Relaxed structures: Imma SiB3(110) on P-4m2 InGaP2(100) [zincblende (110)]

2 cells of SiB3(110) on 4 of InGaP2(100), with [1-1-1] along [010]; the film is strained by +1.6% and −4.2% in the plane and +0.6% along its normal. The learned potential PET-MAD placed the film on the substrate, for up to three pairs of terminations. DFT then relaxed up to 6 Å on each side of the interface, with the rest of the substrate held and the rest of the film rigid, and the same atoms of each slab alone.

The strained slab of Imma SiB3(110) alone (168 B and 56 Si atoms), relaxed in r2SCAN+rVV10:
224
Lattice="-7.9693 0 0 -3.9847 -11.4185 0 0 0 38.4" pbc="T T F"
B -5.54 -10.915 7.299
B -7.532 -5.205 7.299
B -7.101 -10.625 7.522
B -9.094 -4.915 7.522
B -8.548 -6.414 7.552
B -2.571 -0.705 7.551
Si -5.41 -7.647 7.987
Si -7.402 -1.938 7.986
B -5.943 -9.511 8.147
B -7.936 -3.802 8.147
B -6.965 -6.505 8.228
B -0.988 -0.796 8.228
Si -10.61 -10.019 8.633
Si -4.633 -4.31 8.633
B -4.575 -10.494 8.701
B -9.78 -6.011 8.684
B -6.568 -4.785 8.701
B -3.803 -0.301 8.685
Si -3.718 -6.437 8.846
Si -5.711 -0.728 8.846
B -7.405 -10.026 9.117
B -9.397 -4.317 9.117
B -8.438 -7.002 9.183
B -2.461 -1.293 9.183
Si -8.896 -8.852 9.571
Si -2.919 -3.143 9.571
B -5.798 -9.932 9.892
B -7.17 -5.993 9.921
B -7.791 -4.222 9.892
B -1.193 -0.283 9.921
B -6.863 -11.331 10.205
B -8.855 -5.622 10.205
B -4.459 -7.171 10.655
B -6.452 -1.462 10.655
B -5.516 -8.601 10.97
B -6.173 -6.833 11.006
B -7.509 -2.892 10.97
B -8.166 -1.123 11.006
Si -10.521 -9.723 11.125
Si -4.544 -4.014 11.125
B -3.901 -8.451 11.692
B -4.891 -5.865 11.744
B -5.893 -2.741 11.692
B -6.884 -0.156 11.744
Si -7.783 -11.373 12.034
Si -9.776 -5.664 12.034
B -6.697 -8.054 12.203
B -3.501 -6.819 12.198
B -8.689 -2.345 12.203
B -5.493 -1.11 12.198
Si -8.428 -9.145 12.329
Si -2.451 -3.436 12.329
B -5.292 -8.997 12.687
B -6.278 -6.441 12.709
B -7.284 -3.288 12.687
B -0.301 -0.731 12.709
Si -5.589 -10.865 13.313
Si -7.581 -5.156 13.313
B -4.005 -8.013 13.42
B -4.674 -6.257 13.442
B -5.997 -2.304 13.42
B -6.666 -0.548 13.442
B -5.72 -7.688 13.771
B -7.713 -1.979 13.771
B -9.293 -9.205 14.149
B -3.316 -3.496 14.149
B -10.361 -10.623 14.492
B -10.977 -8.829 14.488
B -4.385 -4.914 14.492
B -5 -3.12 14.488
Si -9.382 -6.032 14.609
Si -3.405 -0.322 14.609
B -8.757 -10.482 15.221
B -9.68 -7.874 15.193
B -2.78 -4.773 15.221
B -3.703 -2.165 15.193
Si -6.402 -8.365 15.572
Si -8.394 -2.656 15.572
B -3.511 -10.004 15.726
B -8.351 -8.843 15.685
B -5.503 -4.295 15.726
B -2.374 -3.133 15.685
Si -5.464 -10.472 15.844
Si -7.456 -4.762 15.844
B -10.151 -10.965 16.218
B -3.105 -8.361 16.191
B -4.174 -5.256 16.218
B -5.098 -2.652 16.191
Si -4.474 -7.099 16.799
Si -6.466 -1.39 16.799
B -8.853 -10.014 16.926
B -9.47 -8.221 16.921
B -2.876 -4.304 16.926
B -3.493 -2.511 16.921
B -10.538 -9.639 17.265
B -4.561 -3.929 17.265
B -6.146 -11.156 17.642
B -8.138 -5.447 17.642
B -7.858 -10.829 17.994
B -9.183 -6.878 17.972
B -1.881 -5.12 17.994
B -3.206 -1.169 17.972
Si -6.273 -7.975 18.098
Si -8.265 -2.266 18.098
B -6.588 -9.842 18.714
B -7.579 -6.694 18.703
B -8.581 -4.132 18.714
B -1.602 -0.985 18.703
Si -3.478 -9.656 19.077
Si -5.47 -3.947 19.077
B -5.195 -10.78 19.195
B -2.386 -6.312 19.211
B -7.187 -5.071 19.195
B -4.379 -0.603 19.211
Si -4.102 -7.429 19.333
Si -6.095 -1.72 19.333
B -7.97 -10.396 19.703
B -8.959 -7.244 19.692
B -1.993 -4.686 19.703
B -2.982 -1.535 19.692
Si -9.273 -9.111 20.307
Si -3.296 -3.401 20.307
B -6.366 -10.212 20.436
B -7.689 -6.259 20.414
B -8.358 -4.503 20.436
B -1.712 -0.55 20.414
B -9.405 -5.934 20.765
B -3.428 -0.225 20.765
B -5.008 -7.451 21.144
B -7 -1.742 21.144
B -6.077 -8.869 21.486
B -6.692 -7.075 21.482
B -8.069 -3.16 21.486
B -0.715 -1.366 21.482
Si -11.074 -9.987 21.603
Si -5.097 -4.277 21.603
B -4.473 -8.728 22.215
B -5.395 -6.12 22.188
B -6.465 -3.019 22.215
B -7.388 -0.411 22.188
Si -10.086 -6.611 22.567
Si -4.109 -0.901 22.567
B -7.196 -8.25 22.721
B -4.067 -7.089 22.68
B -1.219 -2.541 22.721
B -6.059 -1.379 22.68
Si -9.149 -8.718 22.838
Si -3.172 -3.008 22.838
B -5.866 -9.211 23.213
B -6.79 -6.607 23.185
B -7.858 -3.502 23.213
B -0.813 -0.898 23.185
Si -6.166 -11.054 23.793
Si -8.159 -5.345 23.793
B -4.569 -8.26 23.92
B -5.185 -6.467 23.915
B -6.561 -2.55 23.92
B -7.178 -0.757 23.915
B -6.254 -7.885 24.259
B -8.246 -2.175 24.259
B -9.83 -9.402 24.637
B -3.853 -3.693 24.637
B -10.875 -10.834 24.967
B -3.573 -9.075 24.989
B -4.898 -5.124 24.967
B -5.566 -3.366 24.989
Si -9.957 -6.221 25.092
Si -3.98 -0.512 25.092
B -9.271 -10.649 25.697
B -10.273 -8.088 25.709
B -3.294 -4.94 25.697
B -4.296 -2.378 25.709
Si -7.141 -7.927 26.072
Si -1.164 -2.218 26.072
B -4.086 -10.275 26.198
B -8.867 -9.03 26.193
B -6.078 -4.566 26.198
B -2.89 -3.321 26.193
Si -5.797 -11.409 26.366
Si -7.79 -5.7 26.366
B -10.656 -11.215 26.655
B -3.681 -8.646 26.691
B -4.679 -5.506 26.655
B -5.673 -2.936 26.691
Si -5.041 -7.378 27.23
Si -7.033 -1.669 27.23
B -9.378 -10.253 27.403
B -10.046 -8.483 27.425
B -3.401 -4.543 27.403
B -4.069 -2.774 27.425
B -11.112 -9.918 27.729
B -5.135 -4.209 27.729
B -8.672 -5.756 28.225
B -2.695 -0.047 28.225
B -8.391 -11.078 28.515
B -9.755 -7.179 28.52
B -2.414 -5.369 28.515
B -3.778 -1.47 28.52
Si -6.668 -8.262 28.814
Si -8.66 -2.552 28.814
B -7.093 -10.104 29.268
B -8.139 -7.084 29.279
B -9.085 -4.395 29.268
B -2.163 -1.374 29.279
Si -3.842 -10.624 29.537
Si -5.834 -4.915 29.537
B -5.746 -11.106 29.749
Si -4.929 -7.031 29.664
B -2.991 -6.613 29.717
B -7.739 -5.396 29.749
Si -6.922 -1.322 29.664
B -4.984 -0.904 29.717
B -8.577 -10.602 30.24
B -2.6 -4.893 30.24
B -9.609 -7.642 30.256
B -3.631 -1.932 30.256
Si -10.142 -9.491 30.562
Si -4.165 -3.782 30.562
B -6.977 -10.708 30.878
B -8.423 -6.529 30.877
B -8.969 -4.998 30.878
B -2.446 -0.82 30.877
B -10.004 -6.229 31.092
B -4.027 -0.52 31.092

The interface (168 B, 24 Ga, 24 In, 48 P and 56 Si atoms), relaxed in r2SCAN+rVV10:
320
Lattice="-7.9693 0 0 -3.9847 -11.4185 0 0 0 61.44" pbc="T T F"
P -7.974 -9.969 6.942
P -3.989 -9.969 6.942
P -7.974 -4.26 6.942
P -3.989 -4.26 6.942
Ga -9.965 -8.921 7.637
Ga -5.981 -8.921 7.637
Ga -5.981 -3.212 7.637
Ga -1.996 -3.212 7.637
In -7.968 -11.402 9.079
In -3.983 -11.402 9.079
In -7.968 -5.693 9.079
In -3.983 -5.693 9.079
P -9.962 -7.24 9.254
P -5.977 -7.24 9.254
P -5.977 -1.53 9.254
P -1.992 -1.53 9.254
P -7.968 -9.896 11.163
P -3.983 -9.896 11.163
Ga -9.959 -8.581 11.228
Ga -5.975 -8.581 11.228
P -7.968 -4.187 11.163
P -3.983 -4.187 11.163
Ga -5.975 -2.872 11.228
Ga -1.99 -2.872 11.228
P -9.962 -7.257 13.186
P -5.977 -7.257 13.186
In -7.969 -5.709 13.186
In -3.985 -5.709 13.186
P -5.977 -1.548 13.186
P -1.992 -1.548 13.186
In -3.985 0 13.186
In 0 0 13.186
P -7.969 -9.87 15.179
P -3.985 -9.87 15.179
Ga -9.962 -8.564 15.179
Ga -5.977 -8.564 15.179
P -7.969 -4.161 15.179
P -3.985 -4.161 15.179
Ga -5.977 -2.855 15.179
Ga -1.992 -2.855 15.179
P -9.962 -7.257 17.171
P -5.977 -7.257 17.171
In -7.969 -5.709 17.171
In -3.985 -5.709 17.171
P -5.977 -1.548 17.171
P -1.992 -1.548 17.171
In -3.985 0 17.171
In 0 0 17.171
P -7.969 -9.87 19.163
P -3.985 -9.87 19.163
Ga -9.962 -8.564 19.163
Ga -5.977 -8.564 19.163
P -7.969 -4.161 19.163
P -3.985 -4.161 19.163
Ga -5.977 -2.855 19.163
Ga -1.992 -2.855 19.163
P -9.962 -7.257 21.155
P -5.977 -7.257 21.155
In -7.969 -5.709 21.155
In -3.985 -5.709 21.155
P -5.977 -1.548 21.155
P -1.992 -1.548 21.155
In -3.985 0 21.155
In 0 0 21.155
P -7.969 -9.87 23.148
P -3.985 -9.87 23.148
Ga -9.962 -8.564 23.148
Ga -5.977 -8.564 23.148
P -7.969 -4.161 23.148
P -3.985 -4.161 23.148
Ga -5.977 -2.855 23.148
Ga -1.992 -2.855 23.148
P -9.984 -7.289 25.128
In -7.949 -5.768 25.118
In -3.985 -5.734 25.103
P -2.003 -1.558 25.123
In -3.979 0 25.114
In -4.024 -11.398 25.199
P -5.947 -7.29 25.192
P -5.982 -1.523 25.154
P -8.021 -9.702 27.012
P -7.879 -4.098 27.001
Ga -10.178 -8.669 27.067
P -3.914 -4.246 27.104
Ga -5.835 -2.853 27.138
Ga -1.961 -2.894 27.089
Ga -5.966 -8.549 27.254
P -4.11 -10.041 27.351
In -3.702 -0.065 28.657
P -10.047 -7.29 28.962
In -8.045 -5.531 29.001
P -1.851 -1.715 29.107
P -5.709 -1.535 29.117
In -4.214 -5.437 29.334
P -6.099 -7.124 29.369
In -11.497 -11.249 29.721
B -9.292 -8.143 30.57
B -2.991 -2.409 30.596
B -4.779 -2.173 30.742
B -10.396 -9.514 30.892
B -2.898 -7.808 30.903
B -4.122 -3.812 30.863
Si -7.172 -10.631 31.114
Si -9.082 -4.914 31.246
B -8.73 -9.482 31.528
B -3.597 -1.087 31.594
Si -6.356 -7.502 31.72
B -9.653 -6.779 31.658
B -2.59 -3.707 31.694
B -8.305 -7.796 32.025
B -5.394 -3.285 32.009
B -3.544 -8.961 32.111
Si -8.287 -1.578 32.053
Si -5.434 -9.563 32.242
B -2.264 -2.039 32.185
Si -7.33 -3.727 32.26
B -5.037 -1.611 32.458
B -10.143 -9.938 32.57
B -3.112 -7.282 32.561
B -4.067 -4.225 32.582
Si -6.503 -0.406 33.005
Si -4.556 -6.081 33.083
B -8.83 -8.983 33.274
B -9.44 -7.189 33.326
B -3.477 -1.448 33.32
B -2.825 -3.245 33.367
B -10.526 -8.594 33.625
B -4.533 -2.878 33.601
B -6.095 -10.095 34.077
B -8.055 -4.377 34.087
B -7.825 -9.775 34.398
B -9.125 -5.84 34.389
B -1.817 -4.062 34.426
B -3.188 -0.114 34.388
Si -6.169 -6.903 34.619
Si -8.171 -1.212 34.554
B -5.549 -11.37 35.117
B -6.544 -8.788 35.135
B -7.527 -5.65 35.132
B -8.52 -3.073 35.162
Si -5.433 -2.892 35.443
Si -3.438 -8.637 35.459
B -8.336 -10.973 35.625
B -5.159 -9.74 35.617
B -2.327 -5.265 35.628
B -7.133 -4.022 35.635
Si -6.066 -0.659 35.745
Si -4.004 -6.386 35.763
B -7.924 -9.354 36.125
B -8.915 -6.208 36.115
B -1.947 -3.645 36.125
B -2.951 -0.495 36.108
Si -9.227 -8.069 36.728
Si -3.25 -2.36 36.728
B -5.651 -10.927 36.836
B -7.643 -5.217 36.836
B -6.32 -9.171 36.857
B -8.313 -3.461 36.857
B -7.367 -10.602 37.187
B -9.359 -4.893 37.187
B -4.962 -6.409 37.565
B -6.955 -0.7 37.565
B -6.031 -7.828 37.908
B -6.646 -6.034 37.904
B -8.023 -2.118 37.908
B -0.669 -0.324 37.904
Si -11.028 -8.945 38.025
Si -5.051 -3.236 38.025
B -11.326 -10.788 38.609
B -4.427 -7.686 38.637
B -5.349 -5.078 38.609
B -6.419 -1.977 38.637
Si -8.048 -11.278 38.988
Si -2.071 -5.569 38.988
B -7.15 -7.209 39.142
B -4.021 -6.047 39.101
B -1.173 -1.499 39.142
B -6.013 -0.338 39.101
Si -9.103 -7.676 39.26
Si -3.126 -1.967 39.26
B -4.752 -11.275 39.606
B -5.82 -8.17 39.634
B -6.744 -5.566 39.606
B -7.812 -2.461 39.634
Si -6.12 -10.013 40.215
Si -8.113 -4.303 40.215
B -11.116 -11.134 40.337
B -4.523 -7.218 40.342
B -5.139 -5.425 40.337
B -6.515 -1.509 40.342
B -6.208 -6.843 40.681
B -8.2 -1.134 40.681
B -9.784 -8.36 41.058
B -3.808 -2.651 41.058
B -10.829 -9.792 41.388
B -3.527 -8.034 41.41
B -4.852 -4.083 41.388
B -5.52 -2.325 41.41
Si -7.919 -10.889 41.514
Si -1.942 -5.179 41.514
B -9.225 -9.608 42.118
B -10.227 -7.046 42.13
B -3.248 -3.898 42.118
B -4.25 -1.337 42.13
Si -7.117 -6.861 42.493
Si -1.14 -1.152 42.493
B -4.033 -9.225 42.627
B -8.833 -7.984 42.611
B -6.025 -3.516 42.627
B -2.856 -2.275 42.611
Si -5.749 -10.343 42.749
Si -7.741 -4.633 42.749
B -10.605 -10.158 43.108
B -3.639 -7.6 43.119
B -4.628 -4.448 43.108
B -5.632 -1.891 43.119
Si -4.942 -6.315 43.723
Si -6.935 -0.606 43.723
B -9.335 -9.172 43.83
B -3.359 -3.463 43.83
B -10.005 -7.416 43.852
B -4.028 -1.707 43.852
B -11.051 -8.848 44.181
B -5.074 -3.139 44.181
B -6.655 -10.364 44.56
B -8.647 -4.655 44.56
B -8.338 -9.989 44.898
B -9.715 -6.074 44.902
B -2.361 -4.279 44.898
B -3.738 -0.364 44.902
Si -6.744 -7.191 45.019
Si -0.767 -1.482 45.019
B -7.042 -9.034 45.604
B -8.111 -5.932 45.631
B -9.034 -3.324 45.604
B -2.134 -0.223 45.631
Si -3.764 -9.524 45.983
Si -5.756 -3.815 45.983
B -8.842 -11.164 46.137
B -5.713 -10.002 46.096
B -2.865 -5.455 46.137
B -7.705 -4.293 46.096
Si -4.818 -5.922 46.254
Si -6.81 -0.213 46.254
B -8.436 -9.521 46.601
B -9.505 -6.416 46.629
B -2.459 -3.812 46.601
B -3.528 -0.707 46.629
Si -9.805 -8.258 47.209
Si -3.828 -2.549 47.209
B -6.215 -11.173 47.336
B -6.832 -9.38 47.331
B -8.207 -5.464 47.336
B -8.824 -3.671 47.331
B -7.9 -10.798 47.675
B -1.923 -5.089 47.675
B -5.5 -6.606 48.053
B -7.492 -0.897 48.053
B -6.545 -8.038 48.383
B -7.212 -6.28 48.405
B -8.537 -2.329 48.383
B -1.235 -0.57 48.405
Si -3.634 -9.134 48.508
Si -5.627 -3.425 48.508
B -3.95 -11.001 49.125
B -4.94 -7.854 49.113
B -5.942 -5.292 49.125
B -6.933 -2.144 49.113
Si -8.788 -10.841 49.487
Si -2.811 -5.132 49.487
B -7.724 -7.479 49.614
B -4.537 -6.234 49.609
B -1.747 -1.77 49.614
B -6.529 -0.525 49.609
Si -9.436 -8.614 49.782
Si -3.459 -2.905 49.782
B -6.325 -8.42 50.071
B -7.32 -5.85 50.106
B -8.318 -2.71 50.071
B -1.343 -0.141 50.106
Si -6.687 -10.292 50.646
Si -8.679 -4.582 50.646
B -11.693 -11.396 50.841
B -5.047 -7.457 50.819
B -5.715 -5.687 50.841
B -7.039 -1.748 50.819
B -6.782 -7.123 51.145
B -0.804 -1.414 51.145
B -10.319 -8.67 51.641
B -4.342 -2.961 51.641
B -11.401 -10.093 51.936
B -4.061 -8.282 51.93
B -5.424 -4.383 51.936
B -6.053 -2.573 51.93
Si -8.314 -11.175 52.23
Si -2.337 -5.466 52.23
B -9.786 -9.997 52.695
B -2.762 -7.308 52.684
B -3.809 -4.288 52.695
B -4.755 -1.599 52.684
Si -7.481 -7.828 52.953
Si -1.504 -2.119 52.953
Si -6.575 -9.945 53.08
B -4.638 -9.527 53.133
Si -8.568 -4.235 53.08
B -6.63 -3.818 53.133
B -9.385 -8.31 53.165
B -3.408 -2.601 53.165
B -11.255 -10.555 53.672
B -4.247 -7.807 53.656
B -5.278 -4.846 53.672
B -6.239 -2.098 53.656
Si -5.812 -6.696 53.978
Si -7.804 -0.986 53.978
B -10.069 -9.443 54.293
B -10.615 -7.912 54.294
B -4.093 -3.734 54.293
B -4.638 -2.203 54.294
B -3.681 -9.143 54.508
B -5.673 -3.434 54.508
